Relaxed structures: amorphous Sr0.8Lu0.2O1.1 on GaN

The learned potential PET-MAD made the insulator by melting and quenching. DFT then relaxed each cell, the stacks only partly.

A periodic stack with two interfaces, and hydrogen caps where the channel is cut (Ga120H18Lu10N120O64Sr40), relaxed in r2SCAN:
372
Lattice="9.5674 5.5237 0 -9.5674 5.5237 0 0 0 51.9967" pbc="T T T"
Ga 4.793 8.251 0.244
Ga 1.6 2.749 0.34
Ga -1.581 8.318 0.438
N 0.039 1.724 0.647
N -3.123 1.887 0.626
N -4.822 4.606 0.566
N -1.578 4.587 0.609
N 1.518 4.614 0.635
N 3.208 7.274 0.592
N -6.312 7.395 0.62
N 0.043 7.385 0.624
N 1.621 10.091 0.6
N 4.771 4.568 0.662
N 7.889 4.642 0.718
N -3.156 7.303 0.673
Ga -1.59 4.603 2.538
Ga 1.6 10.121 2.537
Ga -3.166 1.844 2.589
Ga -0.014 1.816 2.603
Ga -4.79 4.619 2.564
Ga 1.582 4.628 2.594
Ga 4.78 4.598 2.571
Ga 7.961 4.636 2.646
Ga -3.207 7.344 2.619
Ga 3.178 7.345 2.572
Ga -6.35 7.36 2.594
Ga 0.034 7.351 2.595
N 0 0 3.237
N -4.784 2.762 3.237
N -1.595 2.762 3.237
N 1.595 2.762 3.237
N 4.784 2.762 3.237
N -6.378 5.524 3.237
N -3.189 5.524 3.237
N 0 5.524 3.237
N 3.189 5.524 3.237
N 6.378 5.524 3.237
N -1.595 8.286 3.237
N 1.595 8.286 3.237
Ga 0 0 5.194
Ga -4.784 2.762 5.194
Ga -1.595 2.762 5.194
Ga 1.595 2.762 5.194
Ga 4.784 2.762 5.194
Ga -6.378 5.524 5.194
Ga -3.189 5.524 5.194
Ga 0 5.524 5.194
Ga 3.189 5.524 5.194
Ga 6.378 5.524 5.194
Ga -1.595 8.286 5.194
Ga 1.595 8.286 5.194
N -3.189 1.841 5.835
N 0 1.841 5.835
N 3.189 1.841 5.835
N -7.973 4.603 5.835
N -4.784 4.603 5.835
N -1.595 4.603 5.835
N 1.595 4.603 5.835
N 4.784 4.603 5.835
N 7.973 4.603 5.835
N -3.189 7.365 5.835
N 0 7.365 5.835
N 3.189 7.365 5.835
Ga -3.189 1.841 7.792
Ga 0 1.841 7.792
Ga 3.189 1.841 7.792
Ga -7.973 4.603 7.792
Ga -4.784 4.603 7.792
Ga -1.595 4.603 7.792
Ga 1.595 4.603 7.792
Ga 4.784 4.603 7.792
Ga 7.973 4.603 7.792
Ga -3.189 7.365 7.792
Ga 0 7.365 7.792
Ga 3.189 7.365 7.792
N 0 0 8.432
N -4.784 2.762 8.432
N -1.595 2.762 8.432
N 1.595 2.762 8.432
N 4.784 2.762 8.432
N -6.378 5.524 8.432
N -3.189 5.524 8.432
N 0 5.524 8.432
N 3.189 5.524 8.432
N 6.378 5.524 8.432
N -1.595 8.286 8.432
N 1.595 8.286 8.432
Ga 0 0 10.389
Ga -4.784 2.762 10.389
Ga -1.595 2.762 10.389
Ga 1.595 2.762 10.389
Ga 4.784 2.762 10.389
Ga -6.378 5.524 10.389
Ga -3.189 5.524 10.389
Ga 0 5.524 10.389
Ga 3.189 5.524 10.389
Ga 6.378 5.524 10.389
Ga -1.595 8.286 10.389
Ga 1.595 8.286 10.389
N -3.189 1.841 11.029
N 0 1.841 11.029
N 3.189 1.841 11.029
N -7.973 4.603 11.029
N -4.784 4.603 11.029
N -1.595 4.603 11.029
N 1.595 4.603 11.029
N 4.784 4.603 11.029
N 7.973 4.603 11.029
N -3.189 7.365 11.029
N 0 7.365 11.029
N 3.189 7.365 11.029
H -3.189 1.841 12.049
H 0 1.841 12.049
H 3.189 1.841 12.049
H -7.973 4.603 12.049
H -1.595 4.603 12.049
H 4.784 4.603 12.049
H -3.189 7.365 12.049
H 0 7.365 12.049
H 3.189 7.365 12.049
H -3.189 1.841 16.009
H 0 1.841 16.009
H 3.189 1.841 16.009
H -7.973 4.603 16.009
H -1.595 4.603 16.009
H 4.784 4.603 16.009
H -3.189 7.365 16.009
H 0 7.365 16.009
H 3.189 7.365 16.009
N -3.189 1.841 17.029
N 0 1.841 17.029
N 3.189 1.841 17.029
N -7.973 4.603 17.029
N -4.784 4.603 17.029
N -1.595 4.603 17.029
N 1.595 4.603 17.029
N 4.784 4.603 17.029
N 7.973 4.603 17.029
N -3.189 7.365 17.029
N 0 7.365 17.029
N 3.189 7.365 17.029
Ga 0 0 17.669
Ga -4.784 2.762 17.669
Ga -1.595 2.762 17.669
Ga 1.595 2.762 17.669
Ga 4.784 2.762 17.669
Ga -6.378 5.524 17.669
Ga -3.189 5.524 17.669
Ga 0 5.524 17.669
Ga 3.189 5.524 17.669
Ga 6.378 5.524 17.669
Ga -1.595 8.286 17.669
Ga 1.595 8.286 17.669
N 0 0 19.626
N -4.784 2.762 19.626
N -1.595 2.762 19.626
N 1.595 2.762 19.626
N 4.784 2.762 19.626
N -6.378 5.524 19.626
N -3.189 5.524 19.626
N 0 5.524 19.626
N 3.189 5.524 19.626
N 6.378 5.524 19.626
N -1.595 8.286 19.626
N 1.595 8.286 19.626
Ga -3.189 1.841 20.266
Ga 0 1.841 20.266
Ga 3.189 1.841 20.266
Ga -7.973 4.603 20.266
Ga -4.784 4.603 20.266
Ga -1.595 4.603 20.266
Ga 1.595 4.603 20.266
Ga 4.784 4.603 20.266
Ga 7.973 4.603 20.266
Ga -3.189 7.365 20.266
Ga 0 7.365 20.266
Ga 3.189 7.365 20.266
N -3.189 1.841 22.223
N 0 1.841 22.223
N 3.189 1.841 22.223
N -7.973 4.603 22.223
N -4.784 4.603 22.223
N -1.595 4.603 22.223
N 1.595 4.603 22.223
N 4.784 4.603 22.223
N 7.973 4.603 22.223
N -3.189 7.365 22.223
N 0 7.365 22.223
N 3.189 7.365 22.223
Ga 0 0 22.863
Ga -4.784 2.762 22.863
Ga -1.595 2.762 22.863
Ga 1.595 2.762 22.863
Ga 4.784 2.762 22.863
Ga -6.378 5.524 22.863
Ga -3.189 5.524 22.863
Ga 0 5.524 22.863
Ga 3.189 5.524 22.863
Ga 6.378 5.524 22.863
Ga -1.595 8.286 22.863
Ga 1.595 8.286 22.863
N 0 0 24.82
N -4.784 2.762 24.82
N -1.595 2.762 24.82
N 1.595 2.762 24.82
N 4.784 2.762 24.82
N -6.378 5.524 24.82
N -3.189 5.524 24.82
N 0 5.524 24.82
N 3.189 5.524 24.82
N 6.378 5.524 24.82
N -1.595 8.286 24.82
N 1.595 8.286 24.82
Ga -6.393 7.34 25.443
Ga 3.217 7.371 25.45
Ga 0.027 1.846 25.45
Ga -7.989 4.626 25.473
Ga -4.784 4.605 25.503
Ga -1.613 4.628 25.453
Ga 1.593 4.61 25.509
Ga 4.767 4.631 25.457
Ga 7.97 4.606 25.514
Ga -0.013 7.343 25.461
Ga 6.362 7.346 25.477
Ga -3.161 7.366 25.469
N 0.082 1.942 27.398
N -4.794 4.625 27.429
N -1.724 4.643 27.402
N 1.58 4.643 27.447
N 4.669 4.647 27.418
N -6.359 7.271 27.389
N 0.017 7.28 27.422
N -3.125 7.457 27.442
N 3.274 7.472 27.39
N 7.956 4.629 27.453
N 6.397 7.3 27.462
N 1.483 10.157 27.45
Ga -1.579 2.781 27.749
Ga 4.761 2.776 27.72
Ga 1.598 8.275 27.755
Ga 1.732 2.823 28.142
Ga -0.107 0.131 28.171
Ga -4.678 2.835 28.194
Ga -6.413 5.425 28.159
Ga -0.077 5.416 28.163
Ga 6.32 5.426 28.186
Ga -3.3 5.627 28.187
Ga 3.096 5.663 28.17
Ga -1.468 8.339 28.186
O 2.448 2.897 29.821
O 2.74 6.357 29.835
O -0.47 0.75 29.863
O -0.473 4.828 29.857
O -6.634 4.909 29.907
O 5.971 4.941 29.912
O -3.731 6.117 29.908
O -0.856 8.374 29.908
O -4.126 2.999 29.953
Sr 4.796 2.851 31.073
Sr 1.589 1.027 31.2
Sr -1.701 2.918 31.194
Sr 1.564 8.439 31.182
Lu -4.871 4.7 31.309
Sr 1.54 4.757 31.252
Sr -1.652 6.477 31.336
Sr 4.744 6.566 31.324
Sr 7.938 4.707 31.36
O -3.044 4.711 32.514
O -5.746 6.438 32.538
O 3.673 4.495 32.588
O 0.631 6.656 32.647
O 6.916 6.706 32.602
O -2.878 8.228 32.642
O 3.626 8.711 32.627
O 0.684 2.894 32.723
O 0.759 10.247 32.67
Lu 2.65 2.952 33.883
Sr -0.523 1.109 34.144
Lu -3.924 6.561 34.097
Sr -0.642 8.267 34.119
Lu -7.007 4.792 34.214
Sr -3.652 3.045 34.345
Sr 5.782 4.695 34.27
Sr 2.594 6.714 34.293
Sr -0.331 4.651 34.793
O 4.569 2.68 34.962
O 1.85 1.134 35.139
O 8.014 4.672 35.103
O -2.014 6.445 35.06
O -5.023 4.958 35.197
O 2.071 4.441 35.255
O 4.733 6.709 35.382
O 1.507 8.844 35.397
O -1.525 2.737 35.632
Sr 3.187 2.748 36.877
Sr -0.182 10.183 36.873
O -0.26 4.861 37.376
Sr -2.158 6.381 37.441
Lu 4.941 6.691 37.412
Lu -1.338 3.124 37.739
Sr -5.306 4.683 37.743
O 6.85 5.937 37.936
O 4.062 4.846 38.019
Sr 1.673 6.107 38.001
O -4.415 7.377 38.124
Lu 6.141 3.832 38.245
O -3.105 4.085 38.166
O -1.39 8.631 38.169
O 3.5 7.936 38.399
O -1.024 2.687 39.88
O 6.037 3.913 40.303
Sr 7.073 6.377 40.252
O 1.902 6.245 40.352
O -5.243 4.589 40.533
Sr -4.381 7.09 40.517
Sr -0.958 8.689 40.541
Sr -2.76 4.236 40.636
Sr 3.615 4.616 40.596
Lu 3.246 8.028 40.586
O -1.977 6.458 40.905
O 2.921 2.319 41.156
O 4.866 6.81 41.334
O 1.541 8.903 41.677
O 8.34 5.186 41.802
Sr 0.536 2.494 42.008
Sr -6.922 5.546 42.074
Sr 0.153 6.321 42.256
Sr 6.181 5.261 42.968
O -0.062 4.296 43.471
O 1.175 0.921 43.747
Sr -0.023 9.889 43.677
O -0.783 7.577 44.296
O 5.041 4.49 44.835
O 7.657 5.443 44.919
Sr -0.815 5.482 45.46
Sr -0.315 1.73 45.617
Sr -2.651 8.514 45.711
Sr 2.964 4.13 45.9
Lu 5.978 5.997 46.291
O -2.437 2.189 46.943
O 0.678 4.463 47.158
O 4.004 5.847 47.335
O -2.346 6.581 47.294
O 0.581 0.917 47.666
O 6.638 4.482 47.654
O 3.696 2.898 47.769
Sr -1.664 4.343 48.528
Sr -4.774 6.496 48.603
Sr 1.837 6.22 48.66
Sr 1.518 2.721 48.843
Sr 1.502 10.137 48.817
Lu 4.788 4.484 48.885
Sr 7.943 6.291 48.867
Sr -1.81 7.74 49.304
O -0.214 5.894 50.039
O -3.178 5.479 50.082
O -6.654 5.984 50.094
O 1.95 8.154 50.059
O -0.903 2.727 50.172
O 2.975 4.778 50.182
O 5.943 5.831 50.22
O -4.107 8.301 50.167
O -0.367 10.205 50.262
Ga -0.06 5.553 51.811
Ga 1.646 8.266 51.827
Ga -1.476 2.765 51.89
Ga 3.18 5.396 51.891
Ga -3.166 5.469 51.874
Ga -6.426 5.569 51.854
Ga 6.299 5.552 51.948
Ga -4.68 8.294 51.904
Ga -0.034 10.895 51.922

A periodic stack with two interfaces, and hydrogen caps where the channel is cut (Ga120H18Lu10N120O64Sr40), relaxed in r2SCAN:
372
Lattice="9.5674 5.5237 0 -9.5674 5.5237 0 0 0 51.3728" pbc="T T T"
Ga -1.581 8.253 0.069
Ga -6.437 5.56 0.249
Ga -1.569 2.817 0.291
Ga 6.408 5.516 0.501
N 1.51 10.142 0.546
N 0.013 1.859 0.621
N 1.619 4.527 0.586
N -4.829 4.581 0.599
N 4.758 4.63 0.561
N 0.023 7.272 0.607
N -6.282 7.404 0.624
N 3.176 7.378 0.592
N -3.151 1.856 0.742
N -1.715 4.638 0.702
N -3.216 7.402 0.655
N -1.565 10.114 0.746
Ga 1.6 4.589 2.529
Ga 3.178 7.362 2.536
Ga 0.023 1.836 2.584
Ga 3.207 1.868 2.575
Ga -4.775 4.599 2.578
Ga -1.609 4.632 2.632
Ga 4.737 4.579 2.576
Ga 0.012 7.346 2.552
Ga -3.203 7.374 2.565
Ga 1.569 10.113 2.56
Ga -3.193 1.865 2.693
Ga -1.563 10.109 2.662
N 0 0 3.237
N -4.784 2.762 3.237
N -1.595 2.762 3.237
N 1.595 2.762 3.237
N 4.784 2.762 3.237
N -6.378 5.524 3.237
N -3.189 5.524 3.237
N 0 5.524 3.237
N 3.189 5.524 3.237
N 6.378 5.524 3.237
N -1.595 8.286 3.237
N 1.595 8.286 3.237
Ga 0 0 5.194
Ga -4.784 2.762 5.194
Ga -1.595 2.762 5.194
Ga 1.595 2.762 5.194
Ga 4.784 2.762 5.194
Ga -6.378 5.524 5.194
Ga -3.189 5.524 5.194
Ga 0 5.524 5.194
Ga 3.189 5.524 5.194
Ga 6.378 5.524 5.194
Ga -1.595 8.286 5.194
Ga 1.595 8.286 5.194
N -3.189 1.841 5.835
N 0 1.841 5.835
N 3.189 1.841 5.835
N -7.973 4.603 5.835
N -4.784 4.603 5.835
N -1.595 4.603 5.835
N 1.595 4.603 5.835
N 4.784 4.603 5.835
N 7.973 4.603 5.835
N -3.189 7.365 5.835
N 0 7.365 5.835
N 3.189 7.365 5.835
Ga -3.189 1.841 7.791
Ga 0 1.841 7.791
Ga 3.189 1.841 7.791
Ga -7.973 4.603 7.791
Ga -4.784 4.603 7.791
Ga -1.595 4.603 7.791
Ga 1.595 4.603 7.791
Ga 4.784 4.603 7.791
Ga 7.973 4.603 7.791
Ga -3.189 7.365 7.791
Ga 0 7.365 7.791
Ga 3.189 7.365 7.791
N 0 0 8.432
N -4.784 2.762 8.432
N -1.595 2.762 8.432
N 1.595 2.762 8.432
N 4.784 2.762 8.432
N -6.378 5.524 8.432
N -3.189 5.524 8.432
N 0 5.524 8.432
N 3.189 5.524 8.432
N 6.378 5.524 8.432
N -1.595 8.286 8.432
N 1.595 8.286 8.432
Ga 0 0 10.389
Ga -4.784 2.762 10.389
Ga -1.595 2.762 10.389
Ga 1.595 2.762 10.389
Ga 4.784 2.762 10.389
Ga -6.378 5.524 10.389
Ga -3.189 5.524 10.389
Ga 0 5.524 10.389
Ga 3.189 5.524 10.389
Ga 6.378 5.524 10.389
Ga -1.595 8.286 10.389
Ga 1.595 8.286 10.389
N -3.189 1.841 11.029
N 0 1.841 11.029
N 3.189 1.841 11.029
N -7.973 4.603 11.029
N -4.784 4.603 11.029
N -1.595 4.603 11.029
N 1.595 4.603 11.029
N 4.784 4.603 11.029
N 7.973 4.603 11.029
N -3.189 7.365 11.029
N 0 7.365 11.029
N 3.189 7.365 11.029
H -3.189 1.841 12.049
H 0 1.841 12.049
H 3.189 1.841 12.049
H -7.973 4.603 12.049
H -1.595 4.603 12.049
H 4.784 4.603 12.049
H -3.189 7.365 12.049
H 0 7.365 12.049
H 3.189 7.365 12.049
H -3.189 1.841 16.009
H 0 1.841 16.009
H 3.189 1.841 16.009
H -7.973 4.603 16.009
H -1.595 4.603 16.009
H 4.784 4.603 16.009
H -3.189 7.365 16.009
H 0 7.365 16.009
H 3.189 7.365 16.009
N -3.189 1.841 17.029
N 0 1.841 17.029
N 3.189 1.841 17.029
N -7.973 4.603 17.029
N -4.784 4.603 17.029
N -1.595 4.603 17.029
N 1.595 4.603 17.029
N 4.784 4.603 17.029
N 7.973 4.603 17.029
N -3.189 7.365 17.029
N 0 7.365 17.029
N 3.189 7.365 17.029
Ga 0 0 17.669
Ga -4.784 2.762 17.669
Ga -1.595 2.762 17.669
Ga 1.595 2.762 17.669
Ga 4.784 2.762 17.669
Ga -6.378 5.524 17.669
Ga -3.189 5.524 17.669
Ga 0 5.524 17.669
Ga 3.189 5.524 17.669
Ga 6.378 5.524 17.669
Ga -1.595 8.286 17.669
Ga 1.595 8.286 17.669
N 0 0 19.626
N -4.784 2.762 19.626
N -1.595 2.762 19.626
N 1.595 2.762 19.626
N 4.784 2.762 19.626
N -6.378 5.524 19.626
N -3.189 5.524 19.626
N 0 5.524 19.626
N 3.189 5.524 19.626
N 6.378 5.524 19.626
N -1.595 8.286 19.626
N 1.595 8.286 19.626
Ga -3.189 1.841 20.266
Ga 0 1.841 20.266
Ga 3.189 1.841 20.266
Ga -7.973 4.603 20.266
Ga -4.784 4.603 20.266
Ga -1.595 4.603 20.266
Ga 1.595 4.603 20.266
Ga 4.784 4.603 20.266
Ga 7.973 4.603 20.266
Ga -3.189 7.365 20.266
Ga 0 7.365 20.266
Ga 3.189 7.365 20.266
N -3.189 1.841 22.223
N 0 1.841 22.223
N 3.189 1.841 22.223
N -7.973 4.603 22.223
N -4.784 4.603 22.223
N -1.595 4.603 22.223
N 1.595 4.603 22.223
N 4.784 4.603 22.223
N 7.973 4.603 22.223
N -3.189 7.365 22.223
N 0 7.365 22.223
N 3.189 7.365 22.223
Ga 0 0 22.863
Ga -4.784 2.762 22.863
Ga -1.595 2.762 22.863
Ga 1.595 2.762 22.863
Ga 4.784 2.762 22.863
Ga -6.378 5.524 22.863
Ga -3.189 5.524 22.863
Ga 0 5.524 22.863
Ga 3.189 5.524 22.863
Ga 6.378 5.524 22.863
Ga -1.595 8.286 22.863
Ga 1.595 8.286 22.863
N 0 0 24.82
N -4.784 2.762 24.82
N -1.595 2.762 24.82
N 1.595 2.762 24.82
N 4.784 2.762 24.82
N -6.378 5.524 24.82
N -3.189 5.524 24.82
N 0 5.524 24.82
N 3.189 5.524 24.82
N 6.378 5.524 24.82
N -1.595 8.286 24.82
N 1.595 8.286 24.82
Ga 3.158 7.361 25.34
Ga -3.151 1.829 25.411
Ga 1.565 4.584 25.442
Ga 4.804 4.584 25.426
Ga -4.78 4.671 25.449
Ga -0.012 1.827 25.513
Ga 3.186 1.84 25.496
Ga -1.589 4.599 25.519
Ga -3.19 7.373 25.497
Ga 0.003 7.378 25.526
Ga -1.575 10.13 25.487
Ga -7.976 4.611 25.551
N 3.197 7.326 27.277
N -0.05 1.819 27.448
N -3.192 1.863 27.364
N 1.582 4.588 27.409
N 4.799 4.585 27.379
N -4.752 4.661 27.445
N 7.985 4.653 27.413
N -6.392 7.354 27.422
N -3.208 7.399 27.429
Ga -4.801 2.804 27.497
N -7.948 4.601 27.518
N -1.554 4.602 27.462
N 0.033 7.424 27.496
Ga 3.191 5.486 27.693
Ga 6.384 5.541 28.024
Ga 1.559 2.717 28.076
Ga 4.739 2.746 28.104
Ga 0.03 5.561 28.14
Ga -1.619 8.355 28.075
Ga -1.616 2.764 28.168
Ga -9.561 5.521 28.237
Ga -6.363 5.542 28.229
Ga -3.111 5.578 28.183
Ga 1.704 8.27 28.202
O 6.158 5.693 29.814
O 2.593 8.147 29.796
O 1.412 2.626 29.857
O 4.472 3.013 29.922
O -2.838 5.73 29.943
O 0.259 5.717 29.93
O -1.854 8.555 29.884
O -1.94 2.577 29.977
O -6.173 5.65 30.03
O -0.058 10.957 30.073
Sr 4.896 7.724 30.49
Lu 6.103 3.803 30.989
Lu -1.119 6.855 31.007
Lu 2.926 2.03 31.126
Lu 7.975 6.377 31.214
Sr -0.144 3.719 31.308
Sr 1.71 9.739 31.407
Sr -4.103 5.505 31.886
O 6.241 5.548 32.431
O 0.192 7.93 32.381
O -3.486 7.856 32.493
O -4.922 3.077 32.636
O 2.225 3.525 32.609
O -1.474 5.392 32.558
O -0.786 1.919 32.828
O -6.553 6.089 32.826
Sr 1.641 6.019 33.08
Lu 5.317 6.988 33.797
Sr 4.346 3.557 33.932
Sr -1.597 7.222 34.091
Sr 1.313 1.784 34.291
O 3.694 5.902 34.477
Sr -1.584 3.837 34.751
Sr -5.227 4.753 34.891
O 0.404 6.125 35.099
O -3.121 5.792 35.325
O -3.664 2.59 35.431
O 3.173 2.703 35.679
Sr 1.226 8.121 36.177
O 0.093 2.959 36.252
Sr 1.871 4.653 36.42
O -6.888 4.68 36.633
Sr -2.48 6.585 37.45
Sr 5.124 7.134 37.467
Sr -6.573 7.054 37.625
O -0.652 8.334 37.628
O 2.549 6.961 37.838
Sr -0.367 3.154 38.667
Sr 2.933 9.249 38.814
O 2.016 3.459 38.943
O 5.725 5.362 39.023
O -4.497 6.796 38.966
Sr -0.666 10.346 39.031
O -1.391 5.296 39.202
O -4.503 3.048 39.604
Sr 3.287 5.378 39.647
Sr 0.198 7.034 39.564
O -1.199 1.377 40.099
Sr -3.611 8.757 40.07
O -8.008 5.1 40.265
Sr -3.556 5.097 40.417
O -1.261 8.622 40.822
Sr 6.205 6.869 40.877
Sr 2.94 1.706 41.048
O 2.049 6.881 41.217
O 4.103 3.918 41.427
Sr -0.186 0.491 42.095
Sr 2.799 9.199 42.127
O -5.116 5.684 42.208
Sr 1.482 4.695 42.301
O 1.218 2.277 42.679
Lu -0.921 7.97 42.83
O 6.826 6.163 43.354
Sr 5.064 4.456 43.45
O -0.221 6.077 43.53
O 0.436 9.382 43.633
O -2.71 8.351 43.84
O 3.706 8.573 44.237
O 2.845 4.7 44.419
Sr -4.337 6.551 44.44
Sr 1.961 6.969 44.587
Sr 1.475 2.723 44.983
Sr -3.74 2.163 45.075
Sr 8.126 4.762 45.194
Sr -7.111 4.665 45.632
Sr -1.055 5.277 45.742
O -6.275 7.061 45.864
O -1.797 2.995 46.344
O -3.257 6.04 46.569
O -9.162 5.292 46.764
Sr 3.413 4.607 46.864
O 2.186 6.827 46.877
O 0.973 4.227 46.988
O 5.024 6.474 47.04
O -2.257 9.439 47.247
O -0.625 7.119 47.487
O -5.748 4.143 47.55
Sr -0.017 2.115 48.009
Sr -3.329 4.007 47.986
Lu -2.663 7.46 48.09
Sr -5.834 6.511 48.201
Lu 3.529 7.693 48.222
Lu -0.199 9.349 48.245
Lu 0.877 5.891 48.335
Sr 6.229 5.355 48.746
O 5.01 3.022 49.278
O 2.941 5.699 49.394
O 1.512 8.275 49.393
O 8.802 5.677 49.514
O -3.494 5.843 49.517
O 1.87 1.841 49.593
O 5.28 7.867 49.626
O -0.271 4.607 49.691
O -1.583 8.477 49.693
Ga -4.7 8.319 51.105
Ga 1.657 2.689 51.182
Ga 3.126 5.546 51.202
Ga 9.459 5.58 51.215
Ga 1.561 8.253 51.225
Ga -0.054 5.374 51.337
Ga -3.262 5.6 51.287
Ga 4.811 8.238 51.331
